Relaxed structures: F-43m ZnSe(110) on Ia-3 La2O3(110)

4 cells of ZnSe(110) on 1 of La2O3(110), with [1-1-1] along [1-1-1]; the film is strained by +0.4% and +0.4% in the plane and −0.1% along its normal. The learned potential PET-MAD placed the film on the substrate, for up to three pairs of terminations. DFT then relaxed up to 6 Å on each side of the interface, with the rest of the substrate held and the rest of the film rigid, and the same atoms of each slab alone.

The strained slab of F-43m ZnSe(110) alone (40 Se and 40 Zn atoms), relaxed in r2SCAN+rVV10:
80
Lattice="9.8162 0 0 -3.2721 9.2548 0 0 0 32" pbc="T T F"
Se 2.747 0.492 6.894
Se -0.525 2.805 6.894
Se 6.019 5.119 6.894
Se 2.747 7.433 6.894
Zn 5.03 0.251 7.519
Zn 1.758 2.564 7.519
Zn -1.514 4.878 7.519
Zn 5.03 7.192 7.519
Se 6.093 1.752 9.049
Zn 8.549 1.754 8.956
Se 2.821 4.066 9.049
Zn 5.277 4.068 8.956
Se -0.451 6.38 9.049
Zn 2.005 6.382 8.956
Zn -1.267 8.696 8.956
Se 6.093 8.693 9.049
Se 2.812 0.58 11.005
Zn 5.268 0.582 11.045
Se -0.46 2.893 11.005
Zn 1.996 2.896 11.045
Zn -1.276 5.209 11.045
Se 6.084 5.207 11.005
Se 2.812 7.521 11.005
Zn 5.268 7.523 11.045
Zn 8.549 1.747 13.011
Se 6.097 1.751 13.011
Se 2.825 4.065 13.011
Zn 5.277 4.061 13.011
Se -0.447 6.378 13.011
Zn 2.004 6.375 13.011
Zn -1.268 8.688 13.011
Se 6.097 8.692 13.011
Se 2.825 0.594 15.004
Zn 5.277 0.59 15.004
Se -0.447 2.908 15.004
Zn 2.004 2.904 15.004
Zn -1.268 5.218 15.004
Se 6.097 5.222 15.004
Se 2.825 7.535 15.004
Zn 5.277 7.532 15.004
Zn 8.549 1.747 16.996
Se 6.097 1.751 16.997
Se 2.825 4.065 16.997
Zn 5.277 4.061 16.996
Se -0.447 6.378 16.997
Zn 2.004 6.375 16.996
Zn -1.268 8.688 16.996
Se 6.097 8.692 16.997
Se 2.825 0.594 18.99
Zn 5.277 0.59 18.989
Se -0.447 2.908 18.99
Zn 2.004 2.904 18.989
Zn -1.268 5.218 18.989
Se 6.097 5.222 18.99
Se 2.825 7.535 18.99
Zn 5.277 7.532 18.989
Se 6.088 1.735 20.997
Zn 8.544 1.736 20.954
Se 2.816 4.048 20.997
Zn 5.272 4.05 20.954
Se -0.456 6.362 20.997
Zn 2 6.364 20.954
Zn -1.272 8.678 20.954
Se 6.088 8.676 20.997
Se 2.826 0.594 22.951
Zn 5.282 0.597 23.045
Se -0.446 2.908 22.951
Zn 2.009 2.91 23.045
Zn -1.263 5.224 23.045
Se 6.098 5.222 22.951
Se 2.826 7.535 22.951
Zn 5.282 7.538 23.045
Zn 8.308 1.407 24.48
Zn 5.036 3.721 24.48
Zn 1.764 6.035 24.48
Zn -1.508 8.348 24.48
Se 6.025 1.649 25.106
Se 2.753 3.963 25.106
Se -0.519 6.277 25.106
Se 6.025 8.59 25.106

The interface (40 La, 60 O, 40 Se and 40 Zn atoms), relaxed in r2SCAN+rVV10:
180
Lattice="9.8162 0 0 -3.2721 9.2548 0 0 0 51.2" pbc="T T F"
La 1.867 5.608 6.516
O 5.573 0.933 6.567
O 5.866 8.563 6.613
O 4.21 5.542 6.699
La -1.835 7.83 6.724
La 4.71 3.201 6.756
O -0.43 5.976 6.807
La 7.859 1.274 6.919
O 2.182 3.456 6.92
O 6.941 3.511 7.014
O -0.828 9.176 8.232
La 4.751 7.072 8.314
O 2.235 6.875 8.397
O -0.577 2.401 8.542
La -1.573 4.601 8.537
O 7.155 6.83 8.637
La 1.604 9.248 8.588
La 1.767 2.192 8.85
O 7.274 0.117 8.884
O 4.268 2.349 8.869
O 4.337 5.976 10.45
La -1.453 7.955 10.428
O 7.106 3.474 10.46
La 8.341 1.429 10.625
O -0.543 5.659 10.57
La 1.822 6.041 10.627
O 2.224 3.686 10.698
O 0.886 0.883 10.777
La 4.739 3.617 10.835
O 0.866 8.359 10.762
O 4.167 9.246 12.307
La 7.994 4.759 12.379
O -2.488 7.166 12.396
O 4.056 2.019 12.517
La 1.636 2.314 12.607
La 4.908 6.941 12.607
O -0.784 2.609 12.697
O 2.488 6.716 12.818
La 1.822 9.123 12.835
O 5.649 4.636 12.907
La 8.367 1.025 14.382
O 1.041 0.953 14.543
O 2.377 3.726 14.453
O -0.895 5.52 14.468
La 4.722 3.207 14.611
La -1.823 7.834 14.611
O 0.551 8.241 14.679
O 5.993 1.169 14.768
La 1.45 5.916 14.839
O 5.503 7.937 14.754
O 5.76 4.558 16.314
O 8.775 2.271 16.404
La 1.45 2.446 16.386
O 2.721 7.071 16.525
La 4.908 0 16.614
La -1.636 4.627 16.614
O 3.823 2.184 16.704
La 5.095 6.809 16.843
O -2.231 6.984 16.825
O 0.784 4.697 16.915
La 5.095 3.339 18.39
O 1.041 1.318 18.475
O 0.551 8.085 18.461
O 5.993 1.014 18.55
La 8.367 1.421 18.618
La 1.822 6.048 18.618
O 5.503 8.302 18.686
O 7.439 3.735 18.761
O 4.167 5.529 18.776
La -1.823 8.23 18.846
O 0.864 4.586 20.305
La 4.723 0.132 20.401
O 4.058 2.535 20.427
O 7.321 6.646 20.556
La 4.907 6.96 20.611
La 1.631 2.276 20.659
O 2.497 7.237 20.655
La -1.452 4.493 20.84
O 8.995 2.064 20.858
O -0.912 9.227 20.883
La 1.845 5.647 22.352
O 5.676 0.948 22.5
O 4.357 5.579 22.518
O 5.628 8.347 22.558
La 4.741 3.221 22.652
La -1.835 7.864 22.663
O 2.33 3.309 22.768
O 7.129 3.686 22.802
O -0.556 5.834 22.788
La 8.041 1.328 22.955
O 2.505 0.225 23.931
O 2.338 7.155 23.965
O -0.309 2.721 24.177
La 4.644 7.085 24.353
La -1.518 4.648 24.531
La 1.58 9.209 24.516
La 1.858 2.188 24.769
O 7.233 0.029 24.935
O 4.253 2.31 24.888
O 7.015 6.644 24.852
Zn -2.287 7.355 26.571
Zn 7.72 0.597 26.697
Zn 4.6 2.887 26.686
Se 3.547 5.095 26.655
Se 0.183 7.3 26.685
Se 0.295 0.39 26.783
Se 6.969 2.891 26.776
Zn 1.316 5.363 27.354
Se 3.577 1.59 28.59
Se 3.499 8.528 28.613
Zn 1.131 1.464 28.747
Zn 4.357 6.224 28.704
Se 6.79 6.224 28.673
Zn 1.034 8.502 28.676
Se 0.265 3.804 28.786
Zn 7.602 3.94 28.815
Zn 7.59 0.379 30.642
Se 0.236 0.393 30.727
Zn 4.338 2.704 30.655
Se 6.787 2.697 30.728
Se 3.54 5.032 30.684
Zn 1.099 5.055 30.735
Zn -2.211 7.351 30.675
Se 0.247 7.353 30.688
Zn 1.074 1.567 32.678
Se 3.526 1.563 32.678
Se 0.253 3.877 32.678
Zn 7.618 3.881 32.678
Zn 4.346 6.194 32.678
Se 6.798 6.19 32.678
Zn 1.074 8.508 32.678
Se 3.525 8.504 32.678
Se 0.253 0.406 34.671
Zn 7.618 0.41 34.67
Zn 4.346 2.724 34.67
Se 6.798 2.72 34.671
Zn 1.074 5.037 34.67
Se 3.526 5.034 34.671
Se 0.253 7.347 34.671
Zn -2.198 7.351 34.67
Zn 1.074 1.567 36.663
Se 3.526 1.563 36.663
Se 0.253 3.877 36.663
Zn 7.618 3.881 36.663
Zn 4.346 6.194 36.663
Se 6.798 6.19 36.663
Zn 1.074 8.508 36.663
Se 3.525 8.504 36.663
Se 0.253 0.406 38.656
Zn 7.618 0.41 38.656
Zn 4.346 2.724 38.656
Se 6.798 2.72 38.656
Zn 1.074 5.037 38.656
Se 3.526 5.034 38.656
Se 0.253 7.347 38.656
Zn -2.198 7.351 38.656
Zn 1.083 1.575 40.621
Zn 7.627 3.888 40.621
Zn 4.355 6.202 40.621
Zn 1.083 8.516 40.621
Se 3.538 1.577 40.663
Se 0.266 3.89 40.663
Se 6.81 6.204 40.663
Se 3.538 8.518 40.663
Se 0.254 0.406 42.618
Se 6.798 2.719 42.618
Se 3.526 5.033 42.618
Se 0.254 7.347 42.618
Zn 7.614 0.403 42.712
Zn 4.342 2.717 42.712
Zn 1.07 5.031 42.712
Zn -2.202 7.344 42.712
Zn 1.314 1.907 44.146
Zn 7.859 4.221 44.146
Zn 4.586 6.535 44.146
Zn 1.314 8.848 44.146
Se 3.597 1.665 44.773
Se 0.325 3.979 44.773
Se 6.87 6.292 44.773
Se 3.597 8.606 44.773
